Relaxed structures from a DFT study of one CH4 molecule in hydrogenated amorphous silicon carbonitride (SiCN:H) with 39% H (modelled as Si36N22C28H54)

They can include metastable forms, forms that only their symmetry keeps from distorting, and reference structures, such as a clean host or a free molecule. Many lattices were held, and may come from another functional. Learned potentials proposed many of the starting structures, and made any amorphous part.

A cell of the film with one added CH4 (29 C, 58 H, 22 N and 36 Si atoms), relaxed in r2SCAN+rVV10:
145
Lattice="11.5422 -0.4428 -0.017 -0.4551 11.1188 -0.7802 -0.0184 -0.7588 11.5805" pbc="T T T"
H 0.409 0.952 -0.064
Si 1.499 5.253 0.022
Si 5.458 7.432 -0.039
Si 2.526 2.322 0.078
N 11.326 4.273 0.105
H 2.979 7.942 0.195
Si 4.744 4.525 0.256
H 4.441 0.862 0.364
N 5.615 3.07 0.572
H 6.056 8.653 0.561
H 1.508 6.563 0.733
H 6.873 0.085 0.758
Si 11.207 2.686 0.818
C 2.808 4.095 0.811
H 3.001 0.028 0.93
H 9.774 2.295 0.92
C 3.536 0.986 0.967
H 10.7 10.471 0.989
Si 7.707 5.464 1.096
C 5.791 5.927 1.064
H 8.414 7.745 1.419
H 1.365 0.022 1.839
Si 6.24 3.111 2.147
H 9.6 6.664 2.076
C 8.52 6.855 2.056
N 7.767 4.002 2.152
H 4.493 9.248 2.168
C 0.465 -0.004 2.448
H 0.092 10.27 2.358
C 0.438 3.164 2.5
Si 2.175 3.851 2.589
H 6.942 9.099 2.566
H 2.887 10.292 2.601
Si 4.041 1.333 2.725
H 9.394 1.088 2.896
N 5.88 1.594 2.918
Si 5.505 5.802 2.958
H -0.164 3.849 3.106
N 5.174 4.116 3.08
H 10.367 5 3.146
H 1.216 5.892 3.176
N 6.607 8.499 3.32
Si 0.119 1.569 3.405
N 3.115 2.669 3.433
Si 4.887 8.631 3.447
N 1.989 5.335 3.547
N 4.318 6.991 3.525
N 9.964 1.067 3.744
Si 7.771 7.281 3.724
N 3.563 0.079 3.775
Si 8.12 4.401 3.877
H -0.046 7.571 4.026
H 7.207 10.384 4.019
C 9.897 4.997 4.137
H 10.496 9.675 4.115
C 6.877 5.788 4.287
Si 4.303 3.394 4.436
Si 3.112 6.223 4.514
Si 6.518 1.618 4.583
H 0.843 1.621 4.689
H 10.392 4.208 4.72
N 9.01 7.682 4.835
N 4.253 9.561 4.79
Si 10.389 6.646 4.895
C 7.88 2.914 4.965
C 11.095 9.826 5.013
C 7.578 0.246 5.248
Si 9.055 1.371 5.163
H 9.057 8.594 5.265
H 0.029 9.326 5.308
Si 4.052 0.103 5.411
C 4.075 4.93 5.43
C 4.962 1.889 5.521
H 0.829 -0.172 5.556
N 2.548 7.397 5.726
Si 5.795 5.655 5.864
H 6.36 8.06 5.944
Si 3.941 8.457 6.138
H 11.178 1.636 6.213
H 1.031 4.512 6.197
H 7.234 0.107 6.282
C 5.562 7.467 6.414
H 3.002 0.169 6.457
C 10.219 1.259 6.62
H 7.884 9.717 6.567
C 11.01 6.658 6.668
Si 7.884 3.469 6.778
Si 1.327 6.863 6.93
H 10.722 7.667 7.007
Si 3.286 4.755 7.061
C 1.476 5.036 7.053
Si 10.693 -0.451 7.22
Si 5.176 2.677 7.187
C 8.732 9.877 7.239
N 9.503 3.96 7.268
C 6.296 4.337 7.268
H 7.775 2.145 7.473
H 5.721 7.563 7.492
C 3.734 9.533 7.649
H 4.454 10.358 7.552
N 3.623 3.203 7.705
H 8.96 8.927 7.736
H 2.738 9.963 7.768
Si 9.998 5.533 7.854
H 7.951 6.769 7.892
H 1.418 -0.287 7.972
Si 10.129 2.458 8.025
H 5.7 1.728 8.209
N 4.07 5.82 8.246
C 0.514 -0.024 8.539
N 8.681 6.401 8.497
N 1.818 7.348 8.543
H -0.13 10.265 8.455
N 0.26 2.87 8.626
H 3.974 8.98 8.559
Si 0.8 4.501 8.713
H 8.843 -0.545 8.796
Si 5.522 5.077 8.919
H 1.428 8.182 8.967
H 3.446 0.939 9.331
Si 3.372 3.329 9.409
C 10.903 5.045 9.36
Si 2.929 6.338 9.45
H 6.254 7.342 9.389
Si 0.953 1.509 9.487
H 8.223 2.395 9.723
C 9.318 2.364 9.702
C 2.81 1.668 9.839
C 2.15 4.683 9.892
H -0.233 6.36 9.906
C 6.358 6.394 9.944
N 4.861 3.923 10.1
Si 8.174 6.224 10.149
H 9.647 1.452 10.215
H 7.538 9.573 10.491
H 6.529 -0.794 10.583
Si 10.008 3.925 10.568
H 3.861 8.239 10.706
H 8.748 7.377 10.902
C 3.691 7.177 10.956
N 8.541 4.766 11.108
H 7.866 0.23 11.178
C 7.309 -0.696 11.345
C 0.643 1.249 11.356
H 6.066 1.882 11.363

A cell of the film with one added CH4 (29 C, 58 H, 22 N and 36 Si atoms), relaxed in r2SCAN+rVV10:
145
Lattice="11.5422 -0.4428 -0.017 -0.4551 11.1188 -0.7802 -0.0184 -0.7588 11.5805" pbc="T T T"
H 11.086 8.349 -0.251
Si 5.447 7.428 -0.056
H 0.42 0.961 -0.04
Si 1.498 5.245 0.01
Si 2.533 2.32 0.072
N 11.324 4.27 0.108
Si 4.747 4.522 0.246
H 2.963 7.919 0.182
H 4.448 0.856 0.347
H 6.048 8.662 0.522
N 5.624 3.07 0.561
H 1.506 6.559 0.714
Si 11.213 2.684 0.825
C 2.818 4.095 0.8
H 3.01 0.024 0.923
H 9.781 2.286 0.934
C 3.546 0.982 0.954
Si 7.71 5.469 1.097
C 5.792 5.93 1.055
H 10.757 10.388 1.3
H 8.427 7.746 1.423
H 1.366 0.133 1.859
Si 6.245 3.113 2.137
N 7.77 4.005 2.149
H 9.605 6.655 2.087
C 8.526 6.854 2.061
H 4.489 9.23 2.156
C 0.448 3.188 2.503
H 6.928 9.063 2.529
H 0.409 10.382 2.531
C 0.581 0.047 2.604
Si 2.187 3.857 2.576
H 2.888 10.294 2.582
Si 4.056 1.329 2.71
H 9.455 1.172 2.909
N 5.889 1.596 2.904
Si 5.504 5.801 2.951
H -0.149 3.9 3.083
N 5.173 4.114 3.069
H 10.362 5.002 3.152
H 1.22 5.889 3.166
N 6.602 8.488 3.305
N 3.118 2.66 3.416
Si 4.884 8.624 3.44
Si 0.161 1.639 3.484
N 1.995 5.335 3.535
N 4.318 6.984 3.523
Si 7.767 7.276 3.726
N 3.593 0.072 3.759
N 9.998 1.114 3.773
Si 8.117 4.398 3.878
H 7.242 10.404 3.919
H -0.064 7.578 4.03
C 9.891 4.994 4.143
H 10.456 9.698 4.107
C 6.873 5.781 4.283
Si 4.304 3.385 4.423
Si 3.114 6.216 4.508
Si 6.521 1.612 4.571
H 10.388 4.205 4.723
H 0.846 1.772 4.787
N 4.251 9.551 4.784
Si 10.377 6.643 4.902
N 8.993 7.675 4.852
C 7.875 2.911 4.964
C 11.056 9.839 5.006
C 7.585 0.232 5.209
Si 9.05 1.374 5.173
H 9.064 8.604 5.24
H 0.012 9.343 5.275
Si 4.059 0.094 5.4
C 4.071 4.917 5.42
C 4.965 1.878 5.51
H 0.777 -0.137 5.559
N 2.542 7.385 5.716
Si 5.788 5.646 5.859
H 6.351 8.05 5.94
Si 3.932 8.447 6.132
H 7.234 0.018 6.227
H 11.152 1.62 6.242
H 1.022 4.486 6.181
H 2.997 0.161 6.433
C 5.552 7.457 6.409
C 10.189 1.246 6.643
H 7.878 9.689 6.62
C 11.005 6.646 6.67
Si 7.874 3.46 6.776
Si 1.323 6.841 6.917
Si 3.277 4.734 7.047
C 1.466 5.013 7.036
H 10.726 7.659 7.009
Si 10.673 -0.46 7.237
Si 5.172 2.664 7.177
N 9.489 3.949 7.277
C 6.288 4.326 7.26
C 8.733 9.856 7.282
H 7.758 2.134 7.467
H 5.711 7.551 7.487
H 4.433 10.352 7.549
C 3.716 9.524 7.64
N 3.617 3.183 7.693
H 8.979 8.907 7.771
H 2.717 9.948 7.755
H 1.424 -0.219 7.909
Si 9.994 5.52 7.859
H 7.981 6.808 7.907
Si 10.112 2.447 8.04
H 5.694 1.715 8.2
N 4.059 5.8 8.23
H -0.053 10.231 8.399
C 0.528 -0.023 8.515
N 8.692 6.404 8.514
N 1.82 7.324 8.524
N 0.248 2.85 8.627
H 3.954 8.971 8.552
Si 0.796 4.477 8.699
H 8.85 -0.57 8.846
Si 5.51 5.06 8.903
H 1.41 8.143 8.956
H 3.44 0.921 9.326
Si 3.369 3.312 9.398
C 10.905 5.016 9.352
Si 2.922 6.318 9.435
H 6.242 7.322 9.368
Si 0.949 1.495 9.489
H 10.862 7.91 9.584
H 8.207 2.403 9.732
C 9.301 2.358 9.717
C 2.807 1.654 9.832
C 2.145 4.663 9.878
H -0.212 6.315 9.899
C 6.335 6.374 9.925
N 4.857 3.908 10.089
H 9.613 1.442 10.234
Si 8.146 6.219 10.153
C 11.11 8.353 10.549
H 0.568 9.237 10.548
Si 10.005 3.917 10.57
H 3.834 8.225 10.694
H 10.374 9.127 10.77
C 3.675 7.161 10.944
H 8.629 7.391 10.928
N 8.544 4.772 11.109
H 6.1 1.914 11.35
C 0.649 1.253 11.362

A cell of the film with one added CH4 (29 C, 58 H, 22 N and 36 Si atoms), relaxed in r2SCAN+rVV10:
145
Lattice="11.5422 -0.4428 -0.017 -0.4551 11.1188 -0.7802 -0.0184 -0.7588 11.5805" pbc="T T T"
Si 5.448 7.419 -0.056
H 0.7 8.625 -0.108
H 0.405 0.935 -0.041
Si 1.523 5.215 0.01
Si 2.541 2.288 0.066
N 11.338 4.263 0.093
Si 4.751 4.504 0.239
H 2.971 7.894 0.194
H 4.475 0.847 0.348
H 10.581 8.648 0.334
H 11.055 6.939 0.368
H 6.047 8.652 0.528
N 5.639 3.06 0.556
C -0.144 8.4 0.551
Si 11.22 2.682 0.822
C 2.833 4.056 0.788
H 1.6 6.484 0.766
H 3.041 -0.008 0.908
C 3.564 0.957 0.946
H 9.787 2.289 0.932
Si 7.707 5.465 1.095
C 5.788 5.919 1.052
H 8.428 7.74 1.426
H 0.179 8.496 1.588
H 11.285 -0.545 1.969
H 1.473 0.227 1.951
Si 6.247 3.108 2.137
H 9.588 6.646 2.105
C 8.512 6.848 2.065
N 7.771 4.002 2.151
H 4.485 9.226 2.158
C 0.446 3.236 2.499
H 6.928 9.066 2.534
H 0.317 10.455 2.52
C 0.609 0.157 2.603
Si 2.199 3.858 2.566
H 2.884 10.289 2.586
Si 4.059 1.319 2.706
H 9.464 1.196 2.915
N 5.889 1.591 2.904
H -0.14 3.98 3.045
Si 5.502 5.795 2.95
N 5.171 4.108 3.067
H 10.349 5.014 3.148
H 1.241 5.893 3.143
N 6.601 8.491 3.309
N 3.116 2.652 3.409
Si 4.883 8.623 3.442
Si 0.164 1.713 3.506
N 2.01 5.338 3.524
N 4.322 6.983 3.526
Si 7.76 7.275 3.727
N 3.596 0.065 3.761
N 10.002 1.143 3.782
Si 8.115 4.397 3.88
H 7.242 10.402 3.918
H -0.062 7.578 4.03
C 9.887 4.998 4.143
H 10.463 9.716 4.109
C 6.869 5.779 4.284
Si 4.299 3.378 4.421
Si 3.117 6.216 4.509
Si 6.518 1.61 4.571
H 10.392 4.207 4.714
H 0.836 1.85 4.817
N 8.994 7.678 4.843
N 4.25 9.548 4.788
Si 10.376 6.646 4.9
C 7.868 2.912 4.966
C 11.061 9.85 5.012
C 7.584 0.231 5.205
Si 9.046 1.378 5.178
H 9.057 8.605 5.239
H 0.021 9.353 5.271
Si 4.056 0.091 5.402
C 4.069 4.912 5.419
C 4.962 1.874 5.509
H 0.777 -0.117 5.575
N 2.542 7.381 5.722
Si 5.785 5.64 5.859
H 6.351 8.043 5.94
Si 3.934 8.443 6.136
H 7.235 0.021 6.224
H 1.021 4.488 6.181
H 11.144 1.608 6.253
H 2.992 0.158 6.436
C 5.552 7.451 6.411
H 7.853 9.679 6.579
C 10.18 1.239 6.652
C 11.003 6.645 6.667
Si 7.868 3.457 6.777
Si 1.319 6.841 6.921
Si 3.275 4.732 7.048
C 1.465 5.012 7.038
H 10.723 7.654 7.016
Si 10.653 -0.47 7.242
Si 5.169 2.66 7.175
N 9.486 3.942 7.27
C 6.283 4.323 7.261
C 8.697 9.843 7.254
H 7.751 2.132 7.468
H 5.713 7.546 7.488
C 3.723 9.518 7.645
H 4.442 10.344 7.555
N 3.614 3.18 7.69
H 8.934 8.893 7.744
Si 9.989 5.515 7.848
H 2.725 9.946 7.76
H 7.964 6.782 7.892
H 1.376 -0.34 7.996
Si 10.106 2.444 8.042
H 5.689 1.71 8.197
N 4.057 5.8 8.232
N 8.683 6.392 8.498
N 1.81 7.326 8.534
H -0.18 10.247 8.487
C 0.477 -0.055 8.56
N 0.244 2.843 8.63
H 3.957 8.964 8.557
Si 0.793 4.472 8.699
H 8.803 -0.584 8.813
Si 5.508 5.056 8.904
H 1.394 8.144 8.966
H 3.428 0.912 9.302
C 10.902 5.02 9.34
Si 3.366 3.302 9.394
Si 2.92 6.314 9.439
H 6.239 7.318 9.37
Si 0.938 1.483 9.492
H 8.203 2.414 9.734
C 9.296 2.362 9.718
C 2.8 1.64 9.822
C 2.146 4.657 9.875
H -0.223 6.338 9.864
C 6.339 6.37 9.926
N 4.857 3.897 10.083
Si 8.154 6.221 10.143
H 9.605 1.446 10.237
Si 10.01 3.92 10.565
H 3.827 8.217 10.709
C 3.676 7.151 10.95
H 8.657 7.403 10.895
N 8.551 4.778 11.11
H 6.126 1.907 11.35
C 0.65 1.229 11.371

A cell of the film with one added CH4 (29 C, 58 H, 22 N and 36 Si atoms), relaxed in r2SCAN+rVV10:
145
Lattice="11.5422 -0.4428 -0.017 -0.4551 11.1188 -0.7802 -0.0184 -0.7588 11.5805" pbc="T T T"
Si 1.376 5.215 0.013
Si 5.334 7.393 -0.049
Si 2.402 2.283 0.069
N 11.204 4.235 0.096
Si 4.621 4.485 0.247
H 2.856 7.905 0.185
H 4.316 0.823 0.355
N 5.493 3.03 0.562
H 5.934 8.613 0.551
H 6.68 0.063 0.662
H 1.386 6.524 0.723
Si 11.084 2.648 0.808
C 2.685 4.055 0.802
H 2.876 -0.01 0.921
H 9.649 2.26 0.91
C 3.411 0.947 0.958
H 10.572 10.433 0.973
Si 7.584 5.424 1.086
C 5.668 5.888 1.054
H 8.289 7.706 1.409
H 1.238 -0.021 1.828
C 8.396 6.815 2.046
Si 6.116 3.072 2.137
N 7.643 3.962 2.143
H 9.477 6.625 2.065
H 4.37 9.209 2.158
H -0.041 10.228 2.343
C 0.337 -0.045 2.434
C 0.314 3.123 2.49
Si 2.05 3.811 2.58
H 6.821 9.066 2.563
H 2.763 10.252 2.592
Si 3.917 1.294 2.716
H 9.266 1.042 2.885
N 5.755 1.555 2.908
Si 5.382 5.763 2.949
H 11.254 3.365 3.081
N 5.051 4.077 3.071
H 10.244 4.959 3.136
H 1.092 5.852 3.167
N 6.484 8.46 3.311
Si -0.007 1.527 3.393
N 2.991 2.629 3.425
Si 4.764 8.592 3.438
N 1.865 5.295 3.538
N 4.195 6.952 3.516
N 9.838 1.024 3.732
Si 7.648 7.242 3.714
N 3.438 0.039 3.765
Si 7.996 4.362 3.868
H -0.168 7.53 4.015
H 7.081 10.343 4.016
C 9.773 4.957 4.127
H 10.375 9.632 4.105
C 6.753 5.749 4.277
Si 4.179 3.355 4.426
Si 2.989 6.184 4.504
Si 6.394 1.579 4.574
H 0.718 1.578 4.676
H 10.268 4.168 4.71
N 8.889 7.643 4.823
N 4.129 9.522 4.78
Si 10.267 6.606 4.884
C 7.757 2.874 4.955
C 10.974 9.786 5.002
C 7.454 0.207 5.24
Si 8.931 1.331 5.153
H 8.931 8.55 5.263
H -0.093 9.286 5.299
Si 3.928 0.063 5.402
C 3.951 4.891 5.421
H 0.71 -0.214 5.543
C 4.839 1.85 5.512
N 2.424 7.357 5.716
Si 5.671 5.616 5.855
H 6.236 8.021 5.934
Si 3.817 8.417 6.129
H 11.055 1.599 6.202
H 0.907 4.473 6.188
H 7.11 0.073 6.275
H 2.878 0.13 6.447
C 5.438 7.428 6.404
C 10.097 1.221 6.608
H 7.762 9.679 6.554
C 10.887 6.618 6.658
Si 7.761 3.43 6.768
Si 1.203 6.823 6.92
C 1.352 4.997 7.044
H 10.599 7.628 6.997
Si 3.163 4.715 7.052
Si 10.572 -0.49 7.208
Si 5.052 2.638 7.178
C 8.611 9.838 7.225
N 9.38 3.92 7.257
C 6.173 4.297 7.258
H 7.653 2.105 7.463
H 5.597 7.524 7.482
H 4.323 10.324 7.538
C 3.608 9.495 7.638
N 3.5 3.163 7.695
H 8.838 8.889 7.723
Si 9.875 5.494 7.843
H 2.61 9.92 7.759
H 7.826 6.727 7.881
H 1.296 -0.321 7.959
Si 10.006 2.419 8.014
H 5.577 1.688 8.2
N 3.947 5.78 8.236
H -0.25 10.225 8.442
C 0.392 -0.062 8.527
N 8.557 6.36 8.486
N 1.695 7.308 8.533
H 3.854 8.946 8.549
N 0.137 2.832 8.616
Si 0.677 4.462 8.703
H 8.722 -0.582 8.781
Si 5.398 5.037 8.91
H 1.307 8.144 8.957
H 3.322 0.898 9.322
C 10.779 5.006 9.35
Si 3.249 3.289 9.399
Si 2.806 6.299 9.44
H 6.128 7.3 9.376
Si 0.829 1.47 9.477
C 9.196 2.324 9.692
H 8.102 2.351 9.715
C 2.686 1.629 9.83
C 2.027 4.643 9.883
H 11.185 5.878 9.879
C 6.234 6.354 9.934
N 4.737 3.883 10.091
Si 8.051 6.184 10.139
H 9.527 1.412 10.204
H 7.233 9.458 10.364
H 6.453 -0.566 10.468
Si 9.885 3.886 10.558
H 3.74 8.2 10.693
C 3.568 7.139 10.946
H 8.625 7.337 10.891
N 8.417 4.726 11.098
C 7.175 -0.706 11.278
H 7.911 0.102 11.251
C 0.518 1.211 11.346
H 5.956 1.851 11.355
H 0.265 0.155 11.507

A cell of the film with one added CH4 (29 C, 58 H, 22 N and 36 Si atoms), relaxed in r2SCAN+rVV10:
145
Lattice="11.5422 -0.4428 -0.017 -0.4551 11.1188 -0.7802 -0.0184 -0.7588 11.5805" pbc="T T T"
H -0.298 8.835 -0.255
H 0.542 0.984 -0.054
Si 5.574 7.447 -0.068
Si 1.625 5.265 -0.002
Si 2.659 2.341 0.06
N -0.092 4.734 0.113
Si 4.873 4.542 0.233
H 3.09 7.945 0.168
H 4.569 0.868 0.333
N 5.75 3.089 0.549
H 6.176 8.681 0.511
H 1.635 6.58 0.701
Si 11.339 2.705 0.812
C 2.944 4.115 0.789
H 3.127 0.045 0.918
C 3.669 1 0.943
H 9.907 2.307 0.92
C 5.919 5.949 1.043
Si 7.837 5.488 1.084
H 10.872 10.363 1.339
H 8.553 7.766 1.41
H 1.456 0.152 1.814
C 8.652 6.874 2.047
Si 6.372 3.132 2.125
N 7.897 4.024 2.137
H 9.731 6.675 2.072
H 4.618 9.248 2.145
C 0.575 3.205 2.49
H 7.061 9.098 2.532
H 0.59 10.414 2.521
C 0.708 0.057 2.596
Si 2.314 3.875 2.565
H 3.037 10.308 2.566
Si 4.183 1.349 2.697
H 9.579 1.197 2.894
N 6.017 1.615 2.891
Si 5.632 5.819 2.939
H -0.022 3.915 3.073
N 5.3 4.133 3.057
H 10.489 5.021 3.138
H 1.347 5.908 3.154
N 6.731 8.51 3.297
N 3.245 2.679 3.405
Si 5.013 8.642 3.429
Si 0.287 1.654 3.469
N 2.123 5.354 3.524
N 4.446 7.003 3.51
N 3.721 0.09 3.745
Si 7.895 7.296 3.713
N 10.122 1.135 3.758
Si 8.245 4.418 3.865
H 7.358 10.413 3.942
H 0.067 7.595 4.018
C 10.019 5.013 4.129
H 10.59 9.718 4.09
C 7 5.802 4.27
Si 4.431 3.404 4.412
Si 3.241 6.235 4.496
Si 6.648 1.632 4.559
H 10.516 4.224 4.709
H 0.971 1.787 4.772
N 9.124 7.695 4.837
N 4.378 9.57 4.772
Si 10.506 6.662 4.889
C 8.001 2.931 4.951
C -0.355 10.302 5.008
C 7.711 0.255 5.207
Si 9.178 1.394 5.159
H 9.191 8.622 5.231
H 0.14 9.362 5.262
Si 4.185 0.114 5.386
C 4.199 4.937 5.408
H 0.91 -0.119 5.547
C 5.092 1.898 5.498
N 2.67 7.404 5.705
Si 5.916 5.666 5.847
H 6.479 8.07 5.93
Si 4.06 8.467 6.121
H 7.363 0.072 6.232
H 11.281 1.642 6.228
H 1.15 4.504 6.168
H 3.122 0.182 6.418
C 5.68 7.477 6.398
C 10.319 1.268 6.629
H 8.005 9.715 6.604
C 11.133 6.666 6.658
Si 8.001 3.48 6.764
Si 1.45 6.86 6.904
Si 3.404 4.753 7.035
C 1.593 5.032 7.023
H 10.854 7.679 6.995
Si 10.803 -0.438 7.221
Si 5.299 2.683 7.164
C 6.414 4.346 7.248
N 9.616 3.97 7.263
C 8.862 9.877 7.265
H 7.887 2.155 7.456
H 5.837 7.57 7.476
H 4.557 10.376 7.534
C 3.843 9.545 7.627
N 3.744 3.202 7.681
H 9.107 8.925 7.748
H 2.842 9.965 7.742
Si 10.121 5.54 7.846
H 1.555 -0.185 7.891
H 8.104 6.822 7.893
Si 10.239 2.468 8.027
H 5.821 1.735 8.187
N 4.186 5.819 8.218
H 0.084 10.252 8.379
C 0.657 0.001 8.499
N 8.818 6.423 8.501
N 1.949 7.345 8.511
H 4.082 8.995 8.54
N 0.376 2.872 8.614
Si 0.923 4.498 8.686
H 8.982 -0.553 8.833
Si 5.636 5.079 8.891
H 1.51 8.143 8.954
H 3.566 0.94 9.315
C 11.032 5.037 9.339
Si 3.495 3.332 9.386
Si 3.05 6.338 9.423
H 6.368 7.341 9.356
Si 1.075 1.517 9.476
H 10.954 7.931 9.568
H 8.335 2.421 9.72
C 9.428 2.377 9.704
C 2.933 1.674 9.82
C 2.272 4.683 9.867
H -0.088 6.337 9.889
C 6.462 6.393 9.913
N 4.984 3.927 10.076
Si 8.273 6.238 10.14
H 9.743 1.462 10.22
C -0.317 8.831 10.537
H 0.673 9.293 10.481
Si 10.131 3.937 10.557
H 3.965 8.244 10.677
H 10.482 9.149 10.757
C 3.804 7.182 10.931
H 8.759 7.408 10.914
N 8.67 4.79 11.096
C 0.774 1.275 11.349
H 6.223 1.928 11.338
